Relaxed crystal structures

CeCo2B2C (I4/mmm), relaxed in r2SCAN:
{"group": "I4/mmm", "cell": {"a": 3.607, "c": 9.998}, "sites": [["Ce", "2a", 0, 0, 0], ["Co", "4d", 0, 0.5, 0.25], ["B", "4e", 0, 0, 0.3474], ["C", "2b", 0, 0, 0.5]]}

ThCo2B2C (I4/mmm), relaxed in r2SCAN:
{"group": "I4/mmm", "cell": {"a": 3.674, "c": 9.98}, "sites": [["Th", "2a", 0, 0, 0], ["Co", "4d", 0, 0.5, 0.25], ["B", "4e", 0, 0, 0.3462], ["C", "2b", 0, 0, 0.5]]}

CeIr2B2C (I4/mmm), relaxed in r2SCAN:
{"group": "I4/mmm", "cell": {"a": 3.843, "c": 10.332}, "sites": [["Ce", "2a", 0, 0, 0], ["Ir", "4d", 0, 0.5, 0.25], ["B", "4e", 0, 0, 0.3532], ["C", "2b", 0, 0, 0.5]]}

ThIr2B2C (I4/mmm), relaxed in r2SCAN:
{"group": "I4/mmm", "cell": {"a": 3.874, "c": 10.354}, "sites": [["Th", "2a", 0, 0, 0], ["Ir", "4d", 0, 0.5, 0.25], ["B", "4e", 0, 0, 0.352], ["C", "2b", 0, 0, 0.5]]}

URu2B2C (I4/mmm), relaxed in r2SCAN:
{"group": "I4/mmm", "cell": {"a": 3.734, "c": 10.634}, "sites": [["U", "2a", 0, 0, 0], ["Ru", "4d", 0, 0.5, 0.25], ["B", "4e", 0, 0, 0.3583], ["C", "2b", 0, 0, 0.5]]}

ThNi2Be2C (I4/mmm), relaxed in r2SCAN:
{"group": "I4/mmm", "cell": {"a": 3.719, "c": 11.133}, "sites": [["Th", "2a", 0, 0, 0], ["Ni", "4d", 0, 0.5, 0.25], ["Be", "4e", 0, 0, 0.3484], ["C", "2b", 0, 0, 0.5]]}
